Relaxed point defects in BaKInPtTe4 (I4/mcm)

Each is one defect in a periodic cell, named by the atoms that it adds and removes. Nearby atoms may have rearranged, and its site needn't be the most stable one. Unless it was free, the lattice is the bulk crystal's, which may come from another functional.

Te in place of one Pt atom (Ba6In6K6Pt5Te25, charge -4), loosely relaxed in r2SCAN:
48
Lattice="4.1346 4.1346 7.7479 -8.2693 8.2693 0 -12.4039 -4.1346 7.7479" pbc="T T T"
Te -6.868 5.565 1.794
Te -1.773 2.349 2.518
In -8.264 4.157 3.843
In -4.175 0.016 3.897
In -0.144 4.072 3.906
Ba -4.229 4.21 3.937
Ba -8.243 8.178 3.95
Te -10.661 1.779 5.242
Te -9.656 5.558 5.829
Te -15.145 2.763 5.938
Te -6.867 2.786 5.87
Te 1.349 2.771 5.929
Te -1.424 5.558 5.903
Te -5.495 6.954 5.902
Te -2.859 1.314 5.958
Te -13.819 6.863 5.957
Te -12.383 -0.005 7.735
K -8.598 0.105 7.675
K -12.283 3.818 7.715
Pt -8.274 4.135 7.708
Pt -4.095 8.344 7.7
K -12.501 -3.854 7.781
K -16.191 -0.109 7.812
Pt -16.541 4.14 7.75
K -4.158 4.143 7.75
Pt -0.022 4.149 7.784
Pt -12.462 8.217 7.8
K -8.283 8.274 7.751
Te -5.439 6.978 9.538
Te -2.782 1.337 9.591
Te -6.867 2.72 9.587
Te -17.935 5.518 9.567
Te -9.642 5.508 9.577
Te -1.432 5.508 9.599
Te -13.842 6.806 9.65
Te -6.918 11 9.665
Te -15.109 2.685 9.752
Te -10.935 1.448 9.978
Ba -8.194 -0.048 11.601
Ba -4.065 4.07 11.55
In -16.531 4.206 11.609
Ba -12.471 4.185 11.637
In -8.145 4.198 11.589
In -12.408 8.196 11.627
Ba -8.319 8.375 11.555
Te -9.736 2.673 13.272
Te -5.563 1.449 13.485
Te -15.102 5.593 13.588

Te in place of one Pt atom (Ba6In6K6Pt5Te25, charge -1, atomic moments summing to 0.6 μB), relaxed in r2SCAN:
48
Lattice="4.1346 4.1346 7.7479 -8.2693 8.2693 0 -12.4039 -4.1346 7.7479" pbc="T T T"
Te -6.901 5.52 1.832
Te -1.669 2.466 2.306
In -4.138 0.007 3.879
In -8.279 4.137 3.868
In -0.076 4.072 3.89
Ba -4.215 4.156 3.923
Ba -8.267 8.2 3.93
In -4.139 8.279 3.884
Te -10.748 1.675 5.443
Te -9.622 -2.755 5.884
Te -2.806 1.34 5.914
Te -15.169 2.78 5.886
Te -6.885 2.791 5.895
Te 1.358 2.753 5.906
Te -9.627 5.518 5.899
Te -1.403 5.501 5.904
Te -13.783 6.893 5.917
Te -5.502 6.918 5.909
Te -12.412 0.001 7.746
K -8.436 0.086 7.73
K -12.335 3.974 7.729
Pt -16.543 4.137 7.749
Pt -8.268 4.142 7.748
K -4.146 4.138 7.746
Pt -0.014 4.137 7.748
K -8.28 8.272 7.747
Pt -4.125 8.295 7.734
K -12.483 -3.968 7.764
K -16.377 -0.078 7.764
Pt -12.427 8.255 7.762
Te -2.782 1.369 9.583
Te -15.188 2.761 9.609
Te -6.88 2.774 9.59
Te -17.921 5.5 9.605
Te -9.643 5.521 9.591
Te -1.4 5.486 9.6
Te -13.805 6.878 9.613
Te -5.475 6.938 9.582
Te -6.926 11.028 9.597
Te -10.915 1.497 9.959
Ba -8.195 -0.069 11.619
Ba -4.068 4.127 11.574
Ba -12.491 4.209 11.622
In -8.204 4.205 11.606
In -12.411 8.265 11.603
Ba -8.284 8.344 11.561
Te -9.77 2.643 13.281
Te -15.154 5.532 13.625

Te in place of one Pt atom (Ba6In6K6Pt5Te25, charge -3, atomic moments summing to 0.6 μB), relaxed in r2SCAN:
48
Lattice="4.1346 4.1346 7.7479 -8.2693 8.2693 0 -12.4039 -4.1346 7.7479" pbc="T T T"
Te -6.874 5.555 1.786
Te -1.76 2.365 2.52
In -8.265 4.159 3.836
In -4.155 0.008 3.908
In -0.116 4.045 3.932
Ba -4.239 4.193 3.934
Ba -8.246 8.17 3.95
Te -10.66 1.765 5.229
Te -9.641 -2.729 5.848
Te -9.641 5.544 5.843
Te -15.154 2.764 5.898
Te -6.874 2.799 5.872
Te 1.378 2.753 5.939
Te -1.423 5.548 5.905
Te -5.491 6.943 5.898
Te -2.849 1.313 5.963
Te -13.811 6.866 5.957
Te -12.402 -0.011 7.747
K -8.613 0.162 7.684
K -12.268 3.802 7.699
Pt -16.541 4.136 7.749
Pt -8.276 4.135 7.718
K -4.15 4.14 7.745
K -8.287 8.276 7.749
Pt -4.097 8.335 7.693
K -12.538 -3.809 7.806
K -16.195 -0.157 7.805
Pt -0.014 4.145 7.769
Pt -12.458 8.219 7.801
Te -5.437 6.979 9.538
Te -2.794 1.344 9.595
Te -15.174 2.727 9.647
Te -6.864 2.735 9.585
Te -17.926 5.519 9.596
Te -9.665 5.52 9.558
Te -1.417 5.484 9.611
Te -13.838 6.819 9.66
Te -6.924 11.012 9.652
Te -10.952 1.445 9.988
Ba -8.196 -0.049 11.61
Ba -4.048 4.087 11.555
In -16.52 4.179 11.62
Ba -12.477 4.183 11.632
In -8.172 4.228 11.564
In -12.429 8.229 11.618
Ba -8.308 8.379 11.55
Te -9.725 2.681 13.26
Te -15.108 5.584 13.58

Te in place of one In atom (Ba6In5K6Pt6Te25, charge +3), loosely relaxed in r2SCAN:
48
Lattice="4.1346 4.1346 7.7479 -8.2693 8.2693 0 -12.4039 -4.1346 7.7479" pbc="T T T"
Te -6.99 5.408 1.925
In -4.111 0.016 3.841
Te -0.031 4.057 3.804
In -8.363 4.037 3.934
Ba -4.254 4.13 3.891
Ba -8.278 8.13 3.918
In -4.21 8.209 3.922
Te -2.725 1.409 5.826
Te -10.902 1.517 5.762
Te -9.61 -2.787 5.907
Te -15.217 2.8 5.914
Te 1.408 2.849 5.914
Te -1.245 5.499 5.895
Te -13.733 6.939 5.862
Te -6.973 2.698 5.954
Te -9.712 5.418 5.953
Te -5.556 6.832 5.953
K -8.259 -0.135 7.729
Pt -4.094 0.045 7.699
Pt -12.092 0.305 7.749
K -12.554 4.123 7.733
Pt 0.068 4.174 7.735
K -16.651 0.19 7.767
K -20.473 4.034 7.776
Pt -8.454 3.952 7.804
Pt -16.561 4.135 7.79
K -4.207 4.055 7.773
K -8.333 8.191 7.778
Pt -4.21 8.188 7.806
Te -13.698 -1.291 9.028
Te -1.327 5.527 9.54
Te -13.721 6.952 9.548
Te -2.744 1.386 9.56
Te -6.993 2.658 9.631
Te -9.764 5.414 9.612
Te -5.578 6.821 9.65
Te -6.855 11.061 9.556
Te -10.894 1.511 9.728
Te -15.201 2.758 9.671
Te -17.937 5.498 9.676
In -8.144 4.285 11.538
Ba -4.061 4.081 11.598
Ba -12.491 4.289 11.644
In -12.373 8.313 11.597
Ba -8.334 8.337 11.596
Ba -8.106 -0.083 11.651
Te -15.254 5.408 13.706
Te -9.467 2.943 13.89

Te in place of one In atom (Ba6In5K6Pt6Te25, charge +1), relaxed in r2SCAN:
48
Lattice="4.1346 4.1346 7.7479 -8.2693 8.2693 0 -12.4039 -4.1346 7.7479" pbc="T T T"
Te -1.431 2.738 1.719
Te -6.916 5.491 1.874
Ba -8.271 -0.004 3.876
In -4.13 0.025 3.892
In -8.291 4.117 3.882
Ba -4.162 4.146 3.877
Ba -8.262 8.243 3.897
In -4.142 8.261 3.877
Te -9.618 -2.764 5.892
Te -11.046 1.361 5.88
Te -2.744 1.397 5.888
Te -15.175 2.789 5.901
Te -6.919 2.755 5.894
Te -9.657 5.478 5.898
Te -13.765 6.923 5.886
Te -5.492 6.894 5.908
Te -1.34 5.489 5.977
Te 1.446 2.705 6.075
Pt -12.423 -0.006 7.666
K -8.22 -0.033 7.731
Pt -4.12 0.022 7.736
K -12.451 4.197 7.723
K -16.567 0.106 7.751
K -20.555 4.126 7.761
Pt -16.535 4.148 7.759
Pt -8.302 4.101 7.752
K -4.197 4.093 7.77
Pt 0.038 4.148 7.829
K -8.316 8.201 7.779
Pt -4.139 8.263 7.756
Te -11.011 1.428 9.441
Te -2.754 1.378 9.592
Te -6.928 2.746 9.608
Te -15.163 2.781 9.616
Te -17.902 5.519 9.624
Te -9.662 5.471 9.602
Te -1.365 5.525 9.594
Te -13.748 6.931 9.596
Te -5.513 6.895 9.604
Te -6.875 11.051 9.628
Te -12.338 -0.047 11.601
Ba -8.228 -0.011 11.623
In -8.289 4.115 11.616
Ba -12.412 4.176 11.613
In -12.383 8.291 11.616
Ba -8.276 8.267 11.62
Te -9.67 2.74 13.644
Te -15.178 5.482 13.644

Te in place of one In atom (Ba6In5K6Pt6Te25, charge +2, atomic moments summing to 0.7 μB), loosely relaxed in r2SCAN:
48
Lattice="4.1346 4.1346 7.7479 -8.2693 8.2693 0 -12.4039 -4.1346 7.7479" pbc="T T T"
Te -1.375 2.823 1.601
Te -6.947 5.466 1.896
In -4.142 0.026 3.865
In -8.323 4.083 3.902
Ba -4.219 4.137 3.872
Ba -8.269 8.172 3.908
In -4.158 8.248 3.897
Te -10.987 1.421 5.824
Te -9.613 -2.765 5.897
Te -2.738 1.393 5.851
Te -6.936 2.734 5.911
Te -15.201 2.808 5.916
Te -9.686 5.452 5.915
Te -1.262 5.454 5.88
Te -13.753 6.932 5.873
Te -5.501 6.867 5.925
Te 1.448 2.743 6.066
K -8.236 -0.063 7.721
Pt -4.105 0.028 7.72
Pt -12.31 0.115 7.701
K -12.493 4.177 7.719
K -16.609 0.141 7.751
Pt -8.364 4.039 7.769
K -20.503 4.104 7.78
K -4.204 4.064 7.768
Pt -16.549 4.161 7.778
Pt 0.036 4.159 7.777
K -8.331 8.178 7.779
Pt -4.155 8.239 7.772
Te -2.744 1.382 9.575
Te -10.994 1.464 9.566
Te -6.958 2.714 9.617
Te -15.18 2.783 9.635
Te -9.701 5.431 9.614
Te -1.366 5.532 9.56
Te -13.741 6.943 9.573
Te -5.532 6.87 9.61
Te -6.874 11.065 9.593
Te -17.914 5.531 9.663
Te -12.322 -0.112 11.577
Ba -8.151 -0.012 11.645
In -8.263 4.138 11.623
Ba -4.12 4.109 11.606
Ba -12.429 4.256 11.626
In -12.378 8.307 11.604
Ba -8.306 8.284 11.605
Te -9.611 2.802 13.745
Te -15.194 5.464 13.667

K in place of one Te atom (Ba6In6K7Pt6Te23, charge +1), relaxed in r2SCAN:
48
Lattice="4.1346 4.1346 7.7479 -8.2693 8.2693 0 -12.4039 -4.1346 7.7479" pbc="T T T"
Te -6.917 5.48 1.873
Te -1.058 3.076 2.024
In -4.062 0.07 3.856
In -8.288 4.109 3.853
Ba -4.081 4.135 3.89
Ba -8.271 8.313 3.895
In -4.134 8.268 3.939
Te -11.21 1.213 5.804
Te -13.723 6.94 5.814
Te -9.627 -2.766 5.934
Te -2.746 1.383 5.939
Te -6.949 2.711 5.866
Te -15.187 2.767 5.942
Te -9.692 5.437 5.867
Te -5.53 6.88 5.91
Te 1.372 2.679 5.984
Te -1.448 5.498 5.987
Pt -12.671 -0.23 7.458
K -8.002 -0.25 7.668
Pt -8.369 4.026 7.702
K -12.656 4.371 7.668
K -12.491 -3.92 7.822
K -16.331 -0.102 7.826
Pt -4.127 0.006 7.752
K -4.204 4.103 7.764
Pt 0.017 4.146 7.793
Pt -16.506 4.177 7.797
K -8.31 8.196 7.769
Pt -4.188 8.215 7.805
K -10.536 1.852 9.047
Te -7.025 2.603 9.546
Te -9.807 5.367 9.533
Te -2.761 1.379 9.596
Te -15.137 2.805 9.643
Te -1.347 5.532 9.62
Te -5.565 6.842 9.634
Te -6.856 11.067 9.621
Te -17.862 5.552 9.653
Te -13.734 6.94 9.662
In -8.383 4.026 11.516
Ba -4.171 4.12 11.593
Ba -8.277 8.236 11.589
In -12.35 8.323 11.661
Ba -8.108 -0.213 11.809
Ba -12.618 4.289 11.799
In -12.027 0.374 11.852
Te -9.942 2.467 13.202
Te -15.202 5.464 13.783

K in place of one Te atom (Ba6In6K7Pt6Te23, charge +3), relaxed in r2SCAN:
48
Lattice="4.1346 4.1346 7.7479 -8.2693 8.2693 0 -12.4039 -4.1346 7.7479" pbc="T T T"
Te -1.472 2.642 1.913
Te -6.958 5.426 1.904
In -4.073 0.08 3.746
In -8.347 4.049 3.89
Ba -4.243 4.131 3.867
Ba -8.267 8.093 3.894
In -4.12 8.274 3.943
In -0.248 3.75 4.068
Te -2.713 1.437 5.794
Te -1.239 5.575 5.822
Te -13.686 7.025 5.779
Te -9.578 -2.736 5.94
Te -6.997 2.702 5.927
Te 1.513 2.757 5.88
Te -15.138 2.871 5.94
Te -9.718 5.411 5.909
Te -5.498 6.856 5.913
Te -11.271 1.117 6.033
Pt -12.664 -0.355 7.65
K -8.004 -0.218 7.666
Pt -4.062 0.102 7.681
K -4.146 4.116 7.72
Pt 0.114 4.185 7.668
K -12.635 4.466 7.661
K -8.29 8.228 7.73
K -16.478 0.152 7.823
Pt -8.393 4.033 7.754
K -20.556 4.168 7.837
Pt -16.467 4.228 7.794
Pt -4.191 8.193 7.81
K -10.557 1.928 9.258
Te -2.706 1.445 9.542
Te -1.335 5.535 9.479
Te -6.858 11.035 9.536
Te -7.04 2.635 9.598
Te -9.781 5.412 9.584
Te -5.582 6.818 9.624
Te -13.664 7.064 9.599
Te -15.082 2.849 9.657
Te -17.852 5.582 9.675
In -8.391 4.052 11.57
Ba -4.125 4.126 11.589
Ba -8.292 8.283 11.583
In -12.284 8.42 11.629
Ba -7.985 -0.173 11.811
Ba -12.568 4.495 11.781
Te -9.838 2.637 13.544
Te -15.199 5.455 13.796

K in place of one Te atom (Ba6In6K7Pt6Te23, charge -1), loosely relaxed in r2SCAN:
48
Lattice="4.1346 4.1346 7.7479 -8.2693 8.2693 0 -12.4039 -4.1346 7.7479" pbc="T T T"
K -0.117 0.174 0.072
K -3.997 3.985 0.058
Te -1.248 2.922 1.93
Te -6.899 5.52 1.883
In -4.099 0.051 3.859
Ba -3.991 4.122 3.857
In -8.262 4.159 3.882
Ba -8.304 8.451 3.87
Te -13.765 6.91 5.826
Te -9.639 -2.761 5.927
Te -11.102 1.332 5.852
Te -15.192 2.722 5.914
Te -6.904 2.762 5.891
Te -1.341 5.402 5.856
Te -9.66 5.492 5.904
Te -5.496 6.915 5.89
Te -2.79 1.357 5.96
Te 1.338 2.68 5.997
Pt -12.647 -0.055 7.527
K -8.021 -0.214 7.694
Pt -8.3 4.097 7.743
K -4.12 4.177 7.735
K -12.646 4.335 7.688
Pt -0.017 4.104 7.791
Pt -16.507 4.168 7.785
Pt -12.434 8.239 7.772
K -8.272 8.222 7.763
Pt -4.151 8.256 7.793
K -10.397 1.949 9.023
Te -2.789 1.349 9.61
Te -6.96 2.672 9.59
Te -15.13 2.794 9.626
Te -9.752 5.399 9.615
Te -1.396 5.509 9.627
Te -17.877 5.597 9.636
Te -5.527 6.891 9.636
Te -6.902 11.025 9.644
Te -13.775 6.897 9.68
In -11.882 0.282 11.483
In -16.516 4.165 11.649
Ba -4.195 4.154 11.617
Ba -8.278 8.216 11.611
In -8.337 4.036 11.667
In -12.392 8.279 11.67
Ba -8.258 -0.138 11.826
Ba -12.523 4.118 11.807
Te -9.867 2.543 13.38
Te -15.157 5.485 13.742

K in place of one Te atom (Ba6In6K7Pt6Te23, charge +2, atomic moments summing to 0.6 μB), relaxed in r2SCAN:
48
Lattice="4.1346 4.1346 7.7479 -8.2693 8.2693 0 -12.4039 -4.1346 7.7479" pbc="T T T"
Te -1.385 2.739 1.867
Te -6.937 5.457 1.895
In -4.07 0.066 3.785
In -8.323 4.083 3.885
Ba -4.216 4.137 3.887
Ba -8.264 8.165 3.896
In -4.123 8.27 3.941
In -0.202 3.905 4.034
Te -2.73 1.404 5.849
Te -13.699 6.984 5.797
Te -6.962 2.72 5.904
Te 1.431 2.735 5.897
Te -9.688 5.443 5.905
Te -1.373 5.552 5.882
Te -5.517 6.88 5.916
Te -9.571 -2.748 5.954
Te -11.193 1.214 5.958
Te -15.155 2.837 5.955
Pt -12.696 -0.293 7.523
K -7.995 -0.201 7.676
Pt -4.089 0.057 7.715
Pt -8.362 4.044 7.748
K -4.171 4.109 7.746
Pt 0.063 4.187 7.689
K -12.607 4.429 7.675
K -8.297 8.231 7.747
K -12.336 -4.035 7.812
K -16.423 0.047 7.807
Pt -16.467 4.21 7.821
Pt -4.187 8.212 7.815
K -10.538 1.885 9.236
Te -1.351 5.523 9.532
Te -6.868 11.057 9.542
Te -2.718 1.419 9.563
Te -7.01 2.645 9.591
Te -9.761 5.4 9.589
Te -5.567 6.835 9.634
Te -13.688 7.006 9.633
Te -15.087 2.824 9.672
Te -17.851 5.581 9.68
In -8.343 4.062 11.597
Ba -4.156 4.142 11.6
Ba -8.266 8.256 11.597
In -12.298 8.383 11.644
Ba -8.016 -0.153 11.813
Ba -12.55 4.395 11.804
Te -9.881 2.524 13.323
Te -15.198 5.462 13.786

K in place of one Te atom (Ba6In6K7Pt6Te23, charge -2, atomic moments summing to 0.7 μB), loosely relaxed in r2SCAN:
48
Lattice="4.1346 4.1346 7.7479 -8.2693 8.2693 0 -12.4039 -4.1346 7.7479" pbc="T T T"
K -3.988 4.019 0.055
Te -1.266 2.893 1.945
Te -6.899 5.518 1.88
In -4.103 0.026 3.864
Ba -4.02 4.11 3.875
In -8.267 4.153 3.89
Ba -8.317 8.417 3.88
Te -6.887 2.723 5.838
Te -9.698 5.511 5.848
Te -13.769 6.896 5.837
Te -9.638 -2.744 5.877
Te -11.081 1.341 5.89
Te -15.184 2.749 5.892
Te -1.389 5.418 5.906
Te -5.491 6.917 5.869
Te -2.795 1.353 5.951
Te 1.327 2.691 5.971
Pt -12.568 -0.076 7.591
K -8.038 -0.186 7.672
Pt -8.285 4.095 7.727
K -4.172 4.152 7.743
K -12.628 4.304 7.681
K -12.495 -3.956 7.811
Pt -0.027 4.094 7.789
Pt -16.499 4.188 7.788
Pt -12.432 8.24 7.766
K -8.282 8.189 7.759
Pt -4.149 8.262 7.776
K -10.363 1.973 9.027
Te -2.781 1.352 9.598
Te -1.395 5.492 9.629
Te -17.895 5.623 9.64
Te -5.519 6.892 9.626
Te -6.913 11.01 9.632
Te -6.948 2.665 9.672
Te -15.104 2.78 9.655
Te -9.752 5.402 9.651
Te -13.78 6.885 9.655
In -11.947 0.332 11.478
Ba -4.199 4.147 11.605
In -16.512 4.184 11.627
Ba -8.268 8.2 11.624
In -12.401 8.272 11.645
In -8.333 4.055 11.705
Ba -8.274 -0.091 11.816
Ba -12.484 4.091 11.797
Te -9.839 2.553 13.422
Te -15.154 5.499 13.728

K in place of one Ba atom (Ba5In6K7Pt6Te24, charge -1), relaxed in r2SCAN:
48
Lattice="4.1346 4.1346 7.7479 -8.2693 8.2693 0 -12.4039 -4.1346 7.7479" pbc="T T T"
K -8.256 8.259 0.117
Te -1.372 2.807 1.831
Te -6.881 5.471 1.844
In -4.108 -0.007 3.871
Ba -4.133 4.141 3.861
In 0.006 4.109 3.864
In -8.264 4.169 3.871
K -8.273 8.271 3.871
In -4.174 8.265 3.866
Te -9.628 -2.773 5.887
Te -11.03 1.374 5.863
Te -2.804 1.37 5.906
Te -15.161 2.773 5.871
Te -6.908 2.761 5.887
Te 1.372 2.801 5.903
Te -9.657 5.456 5.907
Te -1.363 5.513 5.867
Te -13.777 6.896 5.888
Te -5.478 6.878 5.892
K -8.269 8.254 7.62
Pt -12.406 0.042 7.743
K -12.416 4.134 7.733
Pt -8.285 4.098 7.746
K -4.13 4.139 7.74
Pt -0.014 4.149 7.74
Pt -16.508 4.154 7.744
Pt -4.096 8.227 7.742
K -0.01 8.267 7.747
K -8.266 0.017 7.752
Pt -4.166 0.004 7.75
Te -11.027 1.384 9.606
Te -2.777 1.368 9.59
Te -15.167 2.778 9.6
Te -6.891 2.759 9.613
Te -17.873 5.525 9.58
Te -9.637 5.492 9.592
Te -1.376 5.496 9.615
Te -13.784 6.892 9.616
Te -5.489 6.903 9.605
Te -6.94 11.028 9.578
Ba -8.263 -0.012 11.649
Ba -12.406 4.126 11.615
In -8.27 4.131 11.614
Ba -4.13 4.142 11.614
In -12.404 8.272 11.611
Ba -8.26 8.27 11.574
Te -9.624 2.784 13.648
Te -15.176 5.489 13.629

K in place of one Pt atom (Ba6In6K7Pt5Te24, charge -1), loosely relaxed in r2SCAN:
48
Lattice="4.1346 4.1346 7.7479 -8.2693 8.2693 0 -12.4039 -4.1346 7.7479" pbc="T T T"
Te -6.889 5.516 1.85
Te -1.656 2.491 2.256
In -4.147 0.017 3.861
In -8.29 4.139 3.879
Ba -4.182 4.129 3.908
Ba -8.303 8.236 3.912
Te -10.776 1.659 5.497
Te 1.284 2.769 5.819
Te -1.414 5.473 5.839
Te -9.615 -2.761 5.899
Te -2.845 1.317 5.94
Te -15.163 2.784 5.903
Te -6.873 2.843 5.917
Te -9.609 5.535 5.918
Te -13.781 6.882 5.897
Te -5.491 6.94 5.897
Pt -16.542 4.133 7.749
K -12.309 4.09 7.739
K -4.149 4.148 7.745
Pt -0.053 4.12 7.701
K -8.286 8.279 7.748
Pt -4.105 8.325 7.717
K -4.297 12.256 7.737
K -11.786 -0.619 7.752
K -8.119 0.169 7.754
Pt -8.253 4.181 7.796
Pt -12.456 8.234 7.778
K 0.046 8.16 7.754
Te -5.454 6.97 9.547
Te -2.803 1.353 9.599
Te -15.182 2.761 9.588
Te -17.918 5.479 9.597
Te -1.418 5.474 9.576
Te -13.811 6.859 9.648
Te -6.973 11.012 9.572
Te -6.893 2.853 9.679
Te -9.616 5.54 9.654
Te -10.864 1.627 9.787
In -12.423 0.054 11.468
Ba -8.351 0.08 11.629
In -16.516 4.138 11.627
Ba -12.398 4.122 11.62
Ba -4.108 4.176 11.589
In -12.414 8.244 11.612
Ba -8.264 8.311 11.573
In -8.327 4.15 11.773
Te -9.897 2.594 13.46
Te -15.139 5.544 13.591

K in place of one Pt atom (Ba6In6K7Pt5Te24, charge -2, atomic moments summing to 0.6 μB), loosely relaxed in r2SCAN:
48
Lattice="4.1346 4.1346 7.7479 -8.2693 8.2693 0 -12.4039 -4.1346 7.7479" pbc="T T T"
K -4.103 4.077 0.025
Te -6.878 5.527 1.867
Te -1.661 2.492 2.241
In -4.146 0.027 3.848
In -8.288 4.141 3.892
Ba -4.165 4.159 3.895
Ba -8.279 8.251 3.893
Te -10.771 1.664 5.504
Te -9.664 -2.727 5.823
Te 1.272 2.773 5.806
Te -1.407 5.481 5.836
Te -2.845 1.314 5.94
Te -15.143 2.769 5.905
Te -6.865 2.824 5.918
Te -9.621 5.554 5.912
Te -13.786 6.882 5.881
Te -5.494 6.962 5.91
K -11.779 -0.631 7.743
Pt -16.534 4.127 7.747
K -12.346 4.119 7.734
Pt -0.057 4.116 7.711
K -8.288 8.285 7.745
Pt -4.095 8.331 7.733
K -4.292 12.247 7.739
K -8.114 0.126 7.753
K -4.151 4.144 7.751
Pt -8.243 4.184 7.784
Pt -12.461 8.229 7.772
Te -2.814 1.35 9.593
Te -17.928 5.493 9.577
Te -1.428 5.49 9.575
Te -13.82 6.858 9.644
Te -5.446 6.969 9.556
Te -6.957 10.997 9.589
Te -15.148 2.711 9.68
Te -6.9 2.841 9.676
Te -9.597 5.527 9.661
Te -10.848 1.63 9.774
In -12.439 0.079 11.448
Ba -8.343 0.059 11.625
Ba -12.388 4.12 11.62
Ba -4.126 4.137 11.598
In -16.53 4.165 11.616
In -12.409 8.226 11.626
Ba -8.277 8.305 11.589
In -8.312 4.125 11.791
Te -9.905 2.571 13.463
Te -15.144 5.557 13.597

K in place of one In atom (Ba6In5K7Pt6Te24, charge -2), relaxed in r2SCAN:
48
Lattice="4.1346 4.1346 7.7479 -8.2693 8.2693 0 -12.4039 -4.1346 7.7479" pbc="T T T"
Te -1.529 2.598 1.597
Te -6.887 5.509 1.839
Ba -8.276 0.027 3.883
In -4.142 -0.005 3.914
Ba -12.384 4.129 3.879
Ba -4.016 4.111 3.864
In -8.244 4.16 3.859
In -4.137 8.264 3.865
Ba -8.287 8.378 3.866
Te -11.026 1.378 5.843
Te -9.652 -2.755 5.887
Te -2.777 1.366 5.935
Te -15.164 2.759 5.887
Te -6.884 2.796 5.885
Te -9.617 5.511 5.883
Te -13.79 6.886 5.933
Te -5.503 6.895 5.867
Te 1.495 2.591 6.137
Te -1.537 5.63 6.143
Pt -12.392 0.008 7.707
K -8.245 0.015 7.745
Pt -16.544 4.135 7.735
K -12.384 4.153 7.745
Pt -8.236 4.17 7.743
Pt -4.12 8.277 7.726
K -0.034 8.259 7.749
K -4.135 4.148 7.759
Pt -0.036 4.094 7.808
Pt -12.417 8.256 7.779
K -8.247 8.254 7.766
K -4.156 12.352 7.753
Te -10.849 1.545 9.341
Te -2.774 1.36 9.629
Te -15.175 2.769 9.588
Te -6.859 2.797 9.598
Te -17.911 5.495 9.595
Te -9.615 5.537 9.601
Te -13.778 6.887 9.643
Te -5.479 6.921 9.597
Te -1.403 5.471 9.671
Te -6.934 10.998 9.679
K -12.397 0.012 11.596
Ba -8.393 0.021 11.629
Ba -12.38 4.003 11.634
In -8.273 4.128 11.609
In -12.415 8.264 11.64
Te -9.632 2.763 13.613
Te -15.156 5.506 13.594

Ba in place of one Te atom (Ba7In6K6Pt6Te23, charge +2), loosely relaxed in r2SCAN:
48
Lattice="4.1346 4.1346 7.7479 -8.2693 8.2693 0 -12.4039 -4.1346 7.7479" pbc="T T T"
Te -6.929 5.463 1.91
In -4.005 0.132 3.822
In -8.308 4.092 3.884
Ba -4.098 4.156 3.886
Ba -8.248 8.295 3.895
In -4.114 8.279 3.967
Te -11.099 1.316 5.659
Te -13.67 7.001 5.76
Te -2.714 1.416 5.937
Te -6.972 2.692 5.903
Te -9.698 5.433 5.909
Te -5.523 6.88 5.923
Te -9.593 -2.749 5.953
Te 1.38 2.658 5.994
Te -15.15 2.795 5.957
Te -1.466 5.503 6.001
Pt -12.576 -0.124 7.325
K -7.875 -0.33 7.657
Pt -4.098 0.037 7.745
Pt -8.439 3.959 7.74
K -12.733 4.518 7.655
K -12.442 -3.936 7.821
K -16.335 -0.054 7.818
K -4.229 4.096 7.771
Pt -16.466 4.2 7.816
Pt 0.034 4.156 7.783
K -8.311 8.182 7.774
Pt -4.196 8.202 7.835
Ba -10.612 1.789 8.999
Te -13.37 -0.975 9.621
Te -2.729 1.406 9.579
Te -7.078 2.549 9.581
Te -9.858 5.32 9.574
Te -1.321 5.567 9.597
Te -5.576 6.83 9.648
Te -6.815 11.095 9.607
Te -15.098 2.831 9.665
Te -17.826 5.577 9.67
Te -13.69 6.989 9.693
In -8.419 3.989 11.592
Ba -4.11 4.129 11.58
Ba -8.272 8.299 11.573
In -12.293 8.372 11.678
Ba -8.049 -0.254 11.871
In -12.146 0.255 11.897
Ba -12.653 4.351 11.861
Te -10.043 2.366 13.128
Te -15.202 5.458 13.839

Ba in place of one Te atom (Ba7In6K6Pt6Te23, charge -2), loosely relaxed in r2SCAN:
48
Lattice="4.1346 4.1346 7.7479 -8.2693 8.2693 0 -12.4039 -4.1346 7.7479" pbc="T T T"
Te -1.156 2.955 1.709
Te -6.953 5.452 1.904
In -4.025 -0.065 3.819
Ba -8.342 8.499 3.752
Ba -8.208 0.018 3.897
Ba -4.169 4.061 3.864
In -4.143 8.216 3.943
In -8.389 4.202 3.985
Te -10.006 5.914 5.382
Te 1.168 2.831 5.725
Te -13.77 6.879 5.806
Te -2.874 1.431 5.91
Te -10.891 1.521 5.881
Te -5.614 6.911 5.911
Te -9.551 -2.827 5.988
Te -15.151 2.721 5.97
Te -7.031 2.777 5.951
Te -1.741 5.482 5.989
K -12.419 4.265 7.61
K -7.902 -0.185 7.686
Pt -8.524 3.972 7.747
Pt -0.143 4.139 7.669
K 3.973 4.264 7.728
K 0.17 7.997 7.723
K -8.353 8.12 7.667
Pt -12.417 8.211 7.727
Pt -12.08 0.223 7.789
K -4.449 4.05 7.849
Pt -16.453 4.141 7.833
Pt -4.221 8.197 7.834
Ba -10.087 1.89 9.372
Te -6.971 11.063 9.412
Te -2.757 1.296 9.562
Te -1.411 5.451 9.607
Te -17.816 5.566 9.645
Te -13.679 6.8 9.641
Te -15.128 2.727 9.689
Te -9.687 5.33 9.654
Te -5.58 6.858 9.684
Te -6.64 2.342 10.197
In -12.412 0.619 11.47
Ba -8.321 8.231 11.525
In -12.373 8.271 11.655
Ba -12.59 4.133 11.804
In -8.174 4.11 11.788
Ba -8.072 -0.308 11.928
Te -9.872 2.414 13.129
Te -15.18 5.394 13.811
